Relaxed structures from a DFT study of an adlayer of CH2CHCHCH2 on Ir(211)

They can include metastable forms and reference structures, such as a clean host or a free molecule. Learned potentials proposed many of the starting structures, and made any amorphous part.

A slab (C4H6Ir72), relaxed in rev-vdW-DF2 with the first 36 atoms held:
82
Lattice="10.5678 0 0 -2.1136 10.3543 0 0 0 27.5" pbc="T T F"
Ir 9.511 0.863 6
Ir 7.397 2.589 6
Ir 5.284 4.314 6
Ir 3.17 6.04 6
Ir 1.057 7.766 6
Ir -1.057 9.492 6
Ir 3.523 0 6.788
Ir 1.409 1.726 6.788
Ir -0.705 3.451 6.788
Ir 7.75 5.177 6.788
Ir 5.636 6.903 6.788
Ir 3.523 8.629 6.788
Ir 5.988 0.863 7.575
Ir 3.875 2.589 7.575
Ir 1.761 4.314 7.575
Ir -0.352 6.04 7.575
Ir 8.102 7.766 7.575
Ir 5.988 9.492 7.575
Ir 0 0 8.363
Ir 8.454 1.726 8.363
Ir 6.341 3.451 8.363
Ir 4.227 5.177 8.363
Ir 2.114 6.903 8.363
Ir 0 8.629 8.363
Ir 2.466 0.863 9.151
Ir 0.352 2.589 9.151
Ir 8.806 4.314 9.151
Ir 6.693 6.04 9.151
Ir 4.579 7.766 9.151
Ir 2.466 9.492 9.151
Ir 7.045 0 9.938
Ir 4.932 1.726 9.938
Ir 2.818 3.451 9.938
Ir 0.705 5.177 9.938
Ir -1.409 6.903 9.938
Ir 7.045 8.629 9.938
Ir 9.495 0.844 10.718
Ir 7.384 2.567 10.722
Ir 5.271 4.294 10.716
Ir 3.154 6.022 10.714
Ir 1.039 7.747 10.719
Ir -1.071 9.471 10.719
Ir 1.391 1.701 11.456
Ir 9.846 3.43 11.455
Ir 7.734 5.145 11.464
Ir 5.621 6.882 11.456
Ir 3.497 8.605 11.462
Ir 1.392 10.332 11.454
Ir 5.989 0.887 12.279
Ir 3.875 2.599 12.27
Ir 1.77 4.319 12.259
Ir -0.332 6.045 12.275
Ir 8.114 7.766 12.256
Ir 5.988 9.504 12.255
Ir 6.342 3.45 13.141
Ir 4.24 5.192 13.107
Ir 2.112 6.902 13.138
Ir 0.003 8.62 13.148
Ir 0.003 0.003 13.153
Ir 8.456 1.729 13.15
Ir 2.449 0.811 13.761
Ir 0.329 2.566 13.763
Ir 8.812 4.309 13.791
Ir 6.681 6.034 13.777
Ir 4.575 7.751 13.775
Ir 2.463 9.491 13.788
Ir 2.779 3.4 14.513
Ir 9.086 6.846 14.507
Ir 6.988 8.558 14.501
Ir 4.893 10.271 14.508
Ir 4.84 1.652 14.581
Ir 0.669 5.077 14.573
H 3.812 5.182 16.261
C 2.963 4.497 16.374
C 4.62 2.541 16.529
C 1.624 5.117 16.499
C 3.253 3.11 16.616
H 5.422 3.289 16.608
H 1.659 6.178 16.782
H 2.475 2.482 17.063
H 0.924 4.548 17.131
H 4.79 1.693 17.207

A slab (C4H6Ir72), relaxed in rev-vdW-DF2 with the first 36 atoms held:
82
Lattice="10.5678 0 0 -2.1136 10.3543 0 0 0 27.5" pbc="T T F"
Ir 9.511 0.863 6
Ir 7.397 2.589 6
Ir 5.284 4.314 6
Ir 3.17 6.04 6
Ir 1.057 7.766 6
Ir -1.057 9.492 6
Ir 3.523 0 6.788
Ir 1.409 1.726 6.788
Ir -0.705 3.451 6.788
Ir 7.75 5.177 6.788
Ir 5.636 6.903 6.788
Ir 3.523 8.629 6.788
Ir 5.988 0.863 7.575
Ir 3.875 2.589 7.575
Ir 1.761 4.314 7.575
Ir -0.352 6.04 7.575
Ir 8.102 7.766 7.575
Ir 5.988 9.492 7.575
Ir 0 0 8.363
Ir 8.454 1.726 8.363
Ir 6.341 3.451 8.363
Ir 4.227 5.177 8.363
Ir 2.114 6.903 8.363
Ir 0 8.629 8.363
Ir 2.466 0.863 9.151
Ir 0.352 2.589 9.151
Ir 8.806 4.314 9.151
Ir 6.693 6.04 9.151
Ir 4.579 7.766 9.151
Ir 2.466 9.492 9.151
Ir 7.045 0 9.938
Ir 4.932 1.726 9.938
Ir 2.818 3.451 9.938
Ir 0.705 5.177 9.938
Ir -1.409 6.903 9.938
Ir 7.045 8.629 9.938
Ir 9.496 0.844 10.714
Ir 7.383 2.571 10.719
Ir 5.269 4.296 10.714
Ir 3.155 6.018 10.718
Ir 1.039 7.744 10.726
Ir -1.075 9.472 10.718
Ir 1.389 1.705 11.454
Ir 9.844 3.432 11.46
Ir 7.734 5.154 11.46
Ir 5.62 6.88 11.454
Ir 3.505 8.604 11.453
Ir 1.388 10.333 11.453
Ir 5.994 0.87 12.251
Ir 3.875 2.601 12.255
Ir 1.745 4.337 12.279
Ir -0.348 6.046 12.303
Ir 8.127 7.754 12.279
Ir 6 9.494 12.255
Ir 0.006 0.006 13.143
Ir 8.454 1.718 13.147
Ir 6.333 3.45 13.147
Ir 4.231 5.184 13.143
Ir 2.121 6.91 13.126
Ir 0.005 8.637 13.127
Ir 2.46 0.846 13.774
Ir 0.342 2.566 13.774
Ir 8.774 4.275 13.767
Ir 6.673 6.026 13.774
Ir 4.564 7.756 13.774
Ir 2.462 9.486 13.777
Ir 4.87 1.653 14.5
Ir 2.782 3.36 14.491
Ir 6.963 8.575 14.491
Ir 4.873 10.28 14.5
Ir 0.696 5.104 14.578
Ir 9.088 6.88 14.578
C 1.342 5.69 16.53
H 1.61 6.75 16.525
C -1.037 7.63 16.531
H -0.052 8.106 16.526
C -0.022 5.284 16.657
C -1.16 6.212 16.657
H 2.117 5.035 16.936
H 8.733 8.257 16.937
H -0.233 4.278 17.031
H 8.465 5.802 17.03

A slab (C4H6Ir72), relaxed in rev-vdW-DF2 with the first 36 atoms held:
82
Lattice="10.5678 0 0 -2.1136 10.3543 0 0 0 27.5" pbc="T T F"
Ir 9.511 0.863 6
Ir 7.397 2.589 6
Ir 5.284 4.314 6
Ir 3.17 6.04 6
Ir 1.057 7.766 6
Ir -1.057 9.492 6
Ir 3.523 0 6.788
Ir 1.409 1.726 6.788
Ir -0.705 3.451 6.788
Ir 7.75 5.177 6.788
Ir 5.636 6.903 6.788
Ir 3.523 8.629 6.788
Ir 5.988 0.863 7.575
Ir 3.875 2.589 7.575
Ir 1.761 4.314 7.575
Ir -0.352 6.04 7.575
Ir 8.102 7.766 7.575
Ir 5.988 9.492 7.575
Ir 0 0 8.363
Ir 8.454 1.726 8.363
Ir 6.341 3.451 8.363
Ir 4.227 5.177 8.363
Ir 2.114 6.903 8.363
Ir 0 8.629 8.363
Ir 2.466 0.863 9.151
Ir 0.352 2.589 9.151
Ir 8.806 4.314 9.151
Ir 6.693 6.04 9.151
Ir 4.579 7.766 9.151
Ir 2.466 9.492 9.151
Ir 7.045 0 9.938
Ir 4.932 1.726 9.938
Ir 2.818 3.451 9.938
Ir 0.705 5.177 9.938
Ir -1.409 6.903 9.938
Ir 7.045 8.629 9.938
Ir 9.493 0.84 10.72
Ir 7.379 2.57 10.718
Ir 5.269 4.295 10.717
Ir 3.156 6.023 10.718
Ir 1.041 7.747 10.717
Ir -1.071 9.47 10.718
Ir 1.391 1.702 11.452
Ir 9.844 3.429 11.452
Ir 7.727 5.158 11.456
Ir 5.62 6.883 11.458
Ir 3.506 8.608 11.458
Ir 1.395 10.328 11.456
Ir 6.014 0.852 12.285
Ir 3.889 2.589 12.26
Ir 1.77 4.324 12.251
Ir -0.355 6.054 12.259
Ir 8.086 7.788 12.285
Ir 5.989 9.491 12.295
Ir 0.004 0.011 13.122
Ir 8.464 1.732 13.121
Ir 6.345 3.445 13.144
Ir -0.007 8.632 13.144
Ir 4.228 5.179 13.152
Ir 2.115 6.904 13.152
Ir 2.445 0.852 13.774
Ir 0.346 2.581 13.771
Ir 8.8 4.291 13.774
Ir 6.684 6.003 13.773
Ir 4.558 7.739 13.767
Ir 2.432 9.475 13.774
Ir 4.837 1.671 14.493
Ir 2.757 3.378 14.501
Ir 0.646 5.102 14.501
Ir 9.125 6.798 14.493
Ir 7.032 8.569 14.572
Ir 4.878 10.33 14.572
C 8.054 0.226 16.478
C 7.072 9.645 16.481
H 8.322 1.284 16.558
H 8.062 10.105 16.57
C 6.955 8.237 16.698
C 4.58 10.202 16.701
H 5.998 7.793 16.984
H 4.326 9.181 16.995
H 6.008 0.607 17.085
H 7.827 7.703 17.082

A slab (C4H6Ir72), relaxed in rev-vdW-DF2 with the first 36 atoms held:
82
Lattice="10.5678 0 0 -2.1136 10.3543 0 0 0 27.5" pbc="T T F"
Ir 9.511 0.863 6
Ir 7.397 2.589 6
Ir 5.284 4.314 6
Ir 3.17 6.04 6
Ir 1.057 7.766 6
Ir -1.057 9.492 6
Ir 3.523 0 6.788
Ir 1.409 1.726 6.788
Ir -0.705 3.451 6.788
Ir 7.75 5.177 6.788
Ir 5.636 6.903 6.788
Ir 3.523 8.629 6.788
Ir 5.988 0.863 7.575
Ir 3.875 2.589 7.575
Ir 1.761 4.314 7.575
Ir -0.352 6.04 7.575
Ir 8.102 7.766 7.575
Ir 5.988 9.492 7.575
Ir 0 0 8.363
Ir 8.454 1.726 8.363
Ir 6.341 3.451 8.363
Ir 4.227 5.177 8.363
Ir 2.114 6.903 8.363
Ir 0 8.629 8.363
Ir 2.466 0.863 9.151
Ir 0.352 2.589 9.151
Ir 8.806 4.314 9.151
Ir 6.693 6.04 9.151
Ir 4.579 7.766 9.151
Ir 2.466 9.492 9.151
Ir 7.045 0 9.938
Ir 4.932 1.726 9.938
Ir 2.818 3.451 9.938
Ir 0.705 5.177 9.938
Ir -1.409 6.903 9.938
Ir 7.045 8.629 9.938
Ir 9.498 0.844 10.72
Ir 7.385 2.569 10.718
Ir 5.272 4.292 10.719
Ir 3.154 6.016 10.721
Ir 1.04 7.746 10.712
Ir -1.071 9.473 10.714
Ir 1.392 1.705 11.46
Ir 9.851 3.428 11.459
Ir 7.737 5.152 11.455
Ir 5.619 6.874 11.456
Ir 3.503 8.601 11.454
Ir 1.391 10.333 11.453
Ir 5.988 0.88 12.265
Ir 3.862 2.615 12.281
Ir 1.765 4.321 12.298
Ir -0.328 6.031 12.267
Ir 8.114 7.766 12.257
Ir 5.996 9.5 12.253
Ir 6.353 3.46 13.148
Ir 4.232 5.185 13.13
Ir 2.119 6.907 13.123
Ir 0.008 8.624 13.137
Ir 8.464 1.728 13.155
Ir -2.112 10.349 13.151
Ir 2.457 0.816 13.767
Ir 0.344 2.555 13.775
Ir 8.8 4.299 13.777
Ir 6.682 6.028 13.774
Ir 4.578 7.76 13.775
Ir 2.461 9.466 13.771
Ir 4.901 1.621 14.492
Ir 9.082 6.848 14.489
Ir 6.989 8.552 14.499
Ir 4.873 10.28 14.5
Ir 2.816 3.368 14.578
Ir 0.637 5.162 14.59
C 2.729 4.35 16.527
H 3.457 5.168 16.53
C 0.869 6.065 16.535
H 1.606 6.872 16.47
C 3.181 3.004 16.689
C 1.321 4.715 16.652
H 4.231 2.842 16.953
H -0.071 6.341 17.017
H 2.493 2.242 17.066
H 0.65 3.958 17.072

A slab (C4H6Ir72), relaxed in rev-vdW-DF2 with the first 36 atoms held:
82
Lattice="10.5678 0 0 -2.1136 10.3543 0 0 0 27.5" pbc="T T F"
Ir 9.511 0.863 6
Ir 7.397 2.589 6
Ir 5.284 4.314 6
Ir 3.17 6.04 6
Ir 1.057 7.766 6
Ir -1.057 9.492 6
Ir 3.523 0 6.788
Ir 1.409 1.726 6.788
Ir -0.705 3.451 6.788
Ir 7.75 5.177 6.788
Ir 5.636 6.903 6.788
Ir 3.523 8.629 6.788
Ir 5.988 0.863 7.575
Ir 3.875 2.589 7.575
Ir 1.761 4.314 7.575
Ir -0.352 6.04 7.575
Ir 8.102 7.766 7.575
Ir 5.988 9.492 7.575
Ir 0 0 8.363
Ir 8.454 1.726 8.363
Ir 6.341 3.451 8.363
Ir 4.227 5.177 8.363
Ir 2.114 6.903 8.363
Ir 0 8.629 8.363
Ir 2.466 0.863 9.151
Ir 0.352 2.589 9.151
Ir 8.806 4.314 9.151
Ir 6.693 6.04 9.151
Ir 4.579 7.766 9.151
Ir 2.466 9.492 9.151
Ir 7.045 0 9.938
Ir 4.932 1.726 9.938
Ir 2.818 3.451 9.938
Ir 0.705 5.177 9.938
Ir -1.409 6.903 9.938
Ir 7.045 8.629 9.938
Ir 9.491 0.842 10.722
Ir 7.378 2.572 10.72
Ir 5.267 4.297 10.718
Ir 3.155 6.023 10.719
Ir 1.041 7.748 10.714
Ir -1.073 9.471 10.712
Ir 1.386 1.701 11.454
Ir 9.839 3.429 11.456
Ir 7.728 5.159 11.454
Ir 5.616 6.886 11.459
Ir 3.506 8.608 11.46
Ir 1.392 10.332 11.453
Ir 6.018 0.854 12.283
Ir 3.892 2.591 12.265
Ir 1.768 4.323 12.253
Ir -0.354 6.052 12.258
Ir 8.089 7.786 12.266
Ir 5.996 9.495 12.299
Ir 0.004 0.006 13.123
Ir 8.461 1.731 13.132
Ir 6.347 3.463 13.148
Ir -0.006 8.636 13.137
Ir 4.227 5.186 13.155
Ir 2.108 6.903 13.151
Ir 2.442 0.853 13.771
Ir 0.347 2.586 13.775
Ir 8.797 4.301 13.774
Ir 6.679 6.028 13.777
Ir 4.548 7.75 13.774
Ir 2.422 9.474 13.767
Ir 4.835 1.674 14.492
Ir 2.757 3.378 14.501
Ir 0.64 5.106 14.499
Ir 9.121 6.816 14.489
Ir 7.043 8.558 14.589
Ir 4.848 10.332 14.581
C 7.943 0.043 16.54
C 7.89 8.932 16.538
H 8.529 9.82 16.486
H 8.594 0.923 16.559
C 6.532 0.207 16.696
C 6.476 9.092 16.654
H 6.156 1.196 16.977
H 8.354 8.062 17.008
H 5.872 8.277 17.066
H 3.813 9.724 17.052

A slab (C8H12Ir72), relaxed in rev-vdW-DF2 with the first 36 atoms held:
92
Lattice="10.5678 0 0 -2.1136 10.3543 0 0 0 27.5" pbc="T T F"
Ir 9.511 0.863 6
Ir 7.397 2.589 6
Ir 5.284 4.314 6
Ir 3.17 6.04 6
Ir 1.057 7.766 6
Ir -1.057 9.492 6
Ir 3.523 0 6.788
Ir 1.409 1.726 6.788
Ir -0.705 3.451 6.788
Ir 7.75 5.177 6.788
Ir 5.636 6.903 6.788
Ir 3.523 8.629 6.788
Ir 5.988 0.863 7.575
Ir 3.875 2.589 7.575
Ir 1.761 4.314 7.575
Ir -0.352 6.04 7.575
Ir 8.102 7.766 7.575
Ir 5.988 9.492 7.575
Ir 0 0 8.363
Ir 8.454 1.726 8.363
Ir 6.341 3.451 8.363
Ir 4.227 5.177 8.363
Ir 2.114 6.903 8.363
Ir 0 8.629 8.363
Ir 2.466 0.863 9.151
Ir 0.352 2.589 9.151
Ir 8.806 4.314 9.151
Ir 6.693 6.04 9.151
Ir 4.579 7.766 9.151
Ir 2.466 9.492 9.151
Ir 7.045 0 9.938
Ir 4.932 1.726 9.938
Ir 2.818 3.451 9.938
Ir 0.705 5.177 9.938
Ir -1.409 6.903 9.938
Ir 7.045 8.629 9.938
Ir 9.494 0.844 10.711
Ir 7.379 2.565 10.721
Ir 5.272 4.292 10.713
Ir 3.153 6.022 10.711
Ir 1.039 7.742 10.721
Ir -1.068 9.469 10.713
Ir 1.397 1.708 11.458
Ir 9.843 3.433 11.462
Ir 7.739 5.151 11.463
Ir 5.625 6.885 11.458
Ir 3.502 8.611 11.462
Ir 1.399 10.328 11.463
Ir 6.004 0.887 12.307
Ir 3.88 2.597 12.271
Ir 1.768 4.325 12.262
Ir -0.337 6.064 12.307
Ir 8.107 7.774 12.271
Ir 5.995 9.502 12.262
Ir 0.016 0.018 13.107
Ir 8.459 1.73 13.132
Ir 6.346 3.446 13.136
Ir 4.243 5.195 13.107
Ir 2.118 6.907 13.132
Ir 0.005 8.624 13.136
Ir 2.45 0.819 13.763
Ir 0.336 2.566 13.765
Ir 8.819 4.322 13.802
Ir 6.677 5.996 13.763
Ir 4.563 7.743 13.765
Ir 2.478 9.499 13.802
Ir 2.786 3.407 14.515
Ir 7.013 8.584 14.515
Ir 4.833 1.669 14.581
Ir 0.685 5.072 14.576
Ir 9.06 6.847 14.581
Ir 4.912 10.249 14.576
H 10.169 0.02 16.25
H 3.827 5.197 16.251
C 2.978 4.512 16.371
C 7.206 9.69 16.371
C 4.638 2.557 16.528
C 1.639 5.136 16.499
C 8.866 7.734 16.528
C 5.867 10.314 16.498
C 3.27 3.128 16.619
H 5.438 3.31 16.601
C 7.497 8.305 16.619
H -0.902 8.487 16.601
H 8.021 1.022 16.776
H 1.679 6.199 16.776
H 2.495 2.501 17.077
H 0.946 4.573 17.143
H 6.722 7.679 17.077
H 5.174 9.751 17.144
H 4.813 1.716 17.215
H 9.04 6.893 17.215

A slab (C8H12Ir72), relaxed in rev-vdW-DF2 with the first 36 atoms held:
92
Lattice="10.5678 0 0 -2.1136 10.3543 0 0 0 27.5" pbc="T T F"
Ir 9.511 0.863 6
Ir 7.397 2.589 6
Ir 5.284 4.314 6
Ir 3.17 6.04 6
Ir 1.057 7.766 6
Ir -1.057 9.492 6
Ir 3.523 0 6.788
Ir 1.409 1.726 6.788
Ir -0.705 3.451 6.788
Ir 7.75 5.177 6.788
Ir 5.636 6.903 6.788
Ir 3.523 8.629 6.788
Ir 5.988 0.863 7.575
Ir 3.875 2.589 7.575
Ir 1.761 4.314 7.575
Ir -0.352 6.04 7.575
Ir 8.102 7.766 7.575
Ir 5.988 9.492 7.575
Ir 0 0 8.363
Ir 8.454 1.726 8.363
Ir 6.341 3.451 8.363
Ir 4.227 5.177 8.363
Ir 2.114 6.903 8.363
Ir 0 8.629 8.363
Ir 2.466 0.863 9.151
Ir 0.352 2.589 9.151
Ir 8.806 4.314 9.151
Ir 6.693 6.04 9.151
Ir 4.579 7.766 9.151
Ir 2.466 9.492 9.151
Ir 7.045 0 9.938
Ir 4.932 1.726 9.938
Ir 2.818 3.451 9.938
Ir 0.705 5.177 9.938
Ir -1.409 6.903 9.938
Ir 7.045 8.629 9.938
Ir 9.493 0.844 10.712
Ir 7.382 2.568 10.712
Ir 5.267 4.294 10.724
Ir 3.153 6.021 10.712
Ir 1.042 7.745 10.712
Ir -1.074 9.471 10.724
Ir 1.395 1.708 11.459
Ir 9.849 3.434 11.453
Ir 7.735 5.16 11.459
Ir 5.623 6.885 11.459
Ir 3.509 8.611 11.453
Ir 1.394 10.337 11.459
Ir 5.978 0.883 12.277
Ir 3.88 2.595 12.301
Ir 1.783 4.309 12.277
Ir -0.362 6.06 12.277
Ir 8.107 7.772 12.3
Ir 6.01 9.486 12.277
Ir 0 0.011 13.123
Ir 8.465 1.74 13.133
Ir 6.351 3.454 13.125
Ir 4.228 5.188 13.124
Ir 2.125 6.916 13.133
Ir 0.011 8.631 13.124
Ir 2.44 0.831 13.768
Ir 0.339 2.574 13.773
Ir 8.795 4.299 13.773
Ir 6.667 6.009 13.769
Ir 4.567 7.751 13.773
Ir 2.454 9.475 13.773
Ir 0.647 5.106 14.483
Ir 4.874 10.283 14.483
Ir 4.926 1.656 14.58
Ir 2.752 3.434 14.579
Ir 9.155 6.835 14.58
Ir 6.981 8.613 14.579
C 5.579 2.243 16.526
H 5.851 3.303 16.519
C 3.213 4.197 16.519
H 4.202 4.664 16.506
C -0.751 7.435 16.519
H -0.479 8.494 16.503
C 7.452 9.388 16.512
H 8.441 9.854 16.49
C 4.212 1.844 16.655
C 3.079 2.78 16.656
C 8.451 7.036 16.658
C 7.318 7.971 16.658
H 6.35 1.587 16.935
H 2.424 4.834 16.927
H 0.024 6.781 16.927
H 6.666 10.028 16.919
H 3.996 0.842 17.037
H 2.137 2.381 17.043
H 8.238 6.036 17.047
H 6.378 7.575 17.053

A slab (C8H12Ir72), relaxed in rev-vdW-DF2 with the first 36 atoms held:
92
Lattice="10.5678 0 0 -2.1136 10.3543 0 0 0 27.5" pbc="T T F"
Ir 9.511 0.863 6
Ir 7.397 2.589 6
Ir 5.284 4.314 6
Ir 3.17 6.04 6
Ir 1.057 7.766 6
Ir -1.057 9.492 6
Ir 3.523 0 6.788
Ir 1.409 1.726 6.788
Ir -0.705 3.451 6.788
Ir 7.75 5.177 6.788
Ir 5.636 6.903 6.788
Ir 3.523 8.629 6.788
Ir 5.988 0.863 7.575
Ir 3.875 2.589 7.575
Ir 1.761 4.314 7.575
Ir -0.352 6.04 7.575
Ir 8.102 7.766 7.575
Ir 5.988 9.492 7.575
Ir 0 0 8.363
Ir 8.454 1.726 8.363
Ir 6.341 3.451 8.363
Ir 4.227 5.177 8.363
Ir 2.114 6.903 8.363
Ir 0 8.629 8.363
Ir 2.466 0.863 9.151
Ir 0.352 2.589 9.151
Ir 8.806 4.314 9.151
Ir 6.693 6.04 9.151
Ir 4.579 7.766 9.151
Ir 2.466 9.492 9.151
Ir 7.045 0 9.938
Ir 4.932 1.726 9.938
Ir 2.818 3.451 9.938
Ir 0.705 5.177 9.938
Ir -1.409 6.903 9.938
Ir 7.045 8.629 9.938
Ir 9.49 0.841 10.718
Ir 7.379 2.566 10.717
Ir 5.271 4.295 10.71
Ir 3.154 6.026 10.715
Ir 1.039 7.749 10.719
Ir -1.071 9.469 10.715
Ir 1.392 1.705 11.454
Ir 9.848 3.437 11.452
Ir 7.732 5.155 11.463
Ir 5.624 6.89 11.461
Ir 3.503 8.614 11.468
Ir 1.4 10.334 11.456
Ir 6.01 0.87 12.316
Ir 3.884 2.597 12.261
Ir 1.775 4.319 12.267
Ir -0.334 6.055 12.281
Ir 8.093 7.786 12.282
Ir 5.984 9.496 12.297
Ir 0.008 0.016 13.12
Ir 8.456 1.734 13.119
Ir 6.347 3.449 13.128
Ir 4.242 5.193 13.107
Ir 2.118 6.909 13.145
Ir 0 8.637 13.145
Ir 2.442 0.843 13.763
Ir 0.31 2.569 13.758
Ir 8.811 4.301 13.784
Ir 6.683 6.011 13.774
Ir 4.577 7.734 13.77
Ir 2.434 9.494 13.788
Ir 2.775 3.414 14.512
Ir 9.119 6.816 14.5
Ir 4.816 1.691 14.563
Ir 0.65 5.082 14.58
Ir 7.062 8.582 14.574
Ir 4.886 10.302 14.582
H 4.324 4.797 16.241
C 3.818 3.83 16.361
C 7.11 9.742 16.448
H 8.042 10.315 16.45
C 7.992 0.183 16.509
C 4.688 2.637 16.49
C 1.571 5.069 16.524
C 2.403 3.843 16.612
H 2.15 6.003 16.586
H 8.126 1.257 16.677
C 7.175 8.337 16.709
C 4.58 9.964 16.685
H 5.721 2.883 16.777
H 4.474 8.897 16.898
H 8.132 7.927 17.042
H 5.904 0.229 17.109
H 4.26 1.854 17.137
H 1.946 2.959 17.073
H 6.302 7.801 17.091
H 0.719 5.078 17.219

A slab (C8H12Ir72), relaxed in rev-vdW-DF2 with the first 36 atoms held:
92
Lattice="10.5678 0 0 -2.1136 10.3543 0 0 0 27.5" pbc="T T F"
Ir 9.511 0.863 6
Ir 7.397 2.589 6
Ir 5.284 4.314 6
Ir 3.17 6.04 6
Ir 1.057 7.766 6
Ir -1.057 9.492 6
Ir 3.523 0 6.788
Ir 1.409 1.726 6.788
Ir -0.705 3.451 6.788
Ir 7.75 5.177 6.788
Ir 5.636 6.903 6.788
Ir 3.523 8.629 6.788
Ir 5.988 0.863 7.575
Ir 3.875 2.589 7.575
Ir 1.761 4.314 7.575
Ir -0.352 6.04 7.575
Ir 8.102 7.766 7.575
Ir 5.988 9.492 7.575
Ir 0 0 8.363
Ir 8.454 1.726 8.363
Ir 6.341 3.451 8.363
Ir 4.227 5.177 8.363
Ir 2.114 6.903 8.363
Ir 0 8.629 8.363
Ir 2.466 0.863 9.151
Ir 0.352 2.589 9.151
Ir 8.806 4.314 9.151
Ir 6.693 6.04 9.151
Ir 4.579 7.766 9.151
Ir 2.466 9.492 9.151
Ir 7.045 0 9.938
Ir 4.932 1.726 9.938
Ir 2.818 3.451 9.938
Ir 0.705 5.177 9.938
Ir -1.409 6.903 9.938
Ir 7.045 8.629 9.938
Ir 9.492 0.844 10.716
Ir 7.385 2.568 10.716
Ir 5.274 4.295 10.715
Ir 3.154 6.022 10.708
Ir 1.036 7.743 10.717
Ir -1.073 9.467 10.723
Ir 1.392 1.706 11.455
Ir 9.849 3.438 11.455
Ir 7.739 5.154 11.47
Ir 5.628 6.886 11.462
Ir 3.502 8.607 11.46
Ir 1.397 10.336 11.453
Ir 5.997 0.884 12.272
Ir 3.878 2.598 12.267
Ir 1.77 4.325 12.26
Ir -0.353 6.062 12.314
Ir 8.109 7.771 12.305
Ir 6.008 9.487 12.277
Ir 0.009 0.014 13.13
Ir 8.465 1.738 13.142
Ir 6.346 3.445 13.142
Ir 4.235 5.192 13.1
Ir 2.119 6.909 13.126
Ir 0.011 8.631 13.12
Ir 2.456 0.818 13.762
Ir 0.337 2.569 13.765
Ir 8.813 4.302 13.792
Ir 6.663 6.009 13.769
Ir 4.562 7.751 13.772
Ir 2.456 9.493 13.782
Ir 2.788 3.397 14.51
Ir 4.86 10.298 14.496
Ir 4.852 1.646 14.578
Ir 0.697 5.07 14.567
Ir 9.143 6.865 14.589
Ir 6.964 8.61 14.575
H 3.91 5.148 16.224
C 3.043 4.486 16.347
C 4.658 2.506 16.533
C 1.722 5.148 16.465
C -0.83 7.591 16.507
H -0.655 8.669 16.455
C 3.3 3.098 16.61
H 5.468 3.247 16.615
C 7.216 7.934 16.649
C 7.262 9.36 16.556
H 8.216 9.894 16.608
H 1.818 6.217 16.703
C 8.413 7.082 16.664
H -0.008 7.025 16.939
H 6.412 9.928 16.941
H 6.29 7.463 16.99
H 2.51 2.493 17.071
H 1.024 4.635 17.146
H 8.281 6.079 17.081
H 4.815 1.663 17.221

A slab (C12H18Ir72), relaxed in rev-vdW-DF2 with the first 36 atoms held:
102
Lattice="10.5678 0 0 -2.1136 10.3543 0 0 0 27.5" pbc="T T F"
Ir 9.511 0.863 6
Ir 7.397 2.589 6
Ir 5.284 4.314 6
Ir 3.17 6.04 6
Ir 1.057 7.766 6
Ir -1.057 9.492 6
Ir 3.523 0 6.788
Ir 1.409 1.726 6.788
Ir -0.705 3.451 6.788
Ir 7.75 5.177 6.788
Ir 5.636 6.903 6.788
Ir 3.523 8.629 6.788
Ir 5.988 0.863 7.575
Ir 3.875 2.589 7.575
Ir 1.761 4.314 7.575
Ir -0.352 6.04 7.575
Ir 8.102 7.766 7.575
Ir 5.988 9.492 7.575
Ir 0 0 8.363
Ir 8.454 1.726 8.363
Ir 6.341 3.451 8.363
Ir 4.227 5.177 8.363
Ir 2.114 6.903 8.363
Ir 0 8.629 8.363
Ir 2.466 0.863 9.151
Ir 0.352 2.589 9.151
Ir 8.806 4.314 9.151
Ir 6.693 6.04 9.151
Ir 4.579 7.766 9.151
Ir 2.466 9.492 9.151
Ir 7.045 0 9.938
Ir 4.932 1.726 9.938
Ir 2.818 3.451 9.938
Ir 0.705 5.177 9.938
Ir -1.409 6.903 9.938
Ir 7.045 8.629 9.938
Ir 9.499 0.847 10.718
Ir 7.383 2.576 10.723
Ir 5.271 4.296 10.724
Ir 3.157 6.02 10.726
Ir 1.045 7.752 10.713
Ir -1.068 9.478 10.717
Ir 1.409 1.716 11.455
Ir 9.849 3.44 11.459
Ir 7.732 5.167 11.476
Ir 5.629 6.881 11.476
Ir 3.509 8.622 11.471
Ir 1.402 10.332 11.482
Ir 5.989 0.872 12.27
Ir 3.885 2.594 12.326
Ir 1.763 4.323 12.302
Ir -0.332 6.044 12.289
Ir 8.104 7.764 12.263
Ir 6.017 9.494 12.282
Ir 0.002 0.003 13.141
Ir 8.464 1.738 13.138
Ir 6.344 3.45 13.131
Ir 4.235 5.189 13.113
Ir 2.113 6.913 13.098
Ir -0.005 8.633 13.115
Ir 4.547 7.77 13.748
Ir 2.417 0.857 13.761
Ir 0.348 2.547 13.765
Ir 8.785 4.312 13.763
Ir 6.669 6.006 13.894
Ir 2.448 9.452 13.885
Ir 9.124 6.88 14.534
Ir 4.91 10.31 14.519
Ir 4.882 1.633 14.575
Ir 2.842 3.439 14.601
Ir 0.628 5.11 14.568
Ir 6.989 8.556 14.553
C 6.469 6.067 16.035
C 2.214 9.479 16.02
H 1.215 9.08 16.234
H 3.487 5.592 16.284
H 5.509 5.596 16.282
C 4.456 0.555 16.428
C 2.685 4.859 16.407
C 6.511 7.511 16.413
H 2.986 8.817 16.444
C 7.004 0.491 16.54
C 1.347 5.421 16.55
H 7.292 5.468 16.454
C -1.517 7.602 16.511
C 5.715 1.213 16.617
C 0.199 4.57 16.613
C 7.722 8.255 16.602
C 3.03 3.512 16.728
H -0.697 8.312 16.687
H 7.868 1.125 16.78
H 0.322 3.494 16.757
H 1.273 6.479 16.82
H 5.593 7.933 16.834
H 3.574 1.011 16.883
H 4.06 3.334 17.042
H -0.739 4.963 16.999
H 5.718 2.187 17.121
H 7.65 9.224 17.11
H 4.917 9.914 17.132
H 2.29 2.883 17.235
H 9.157 6.734 17.185
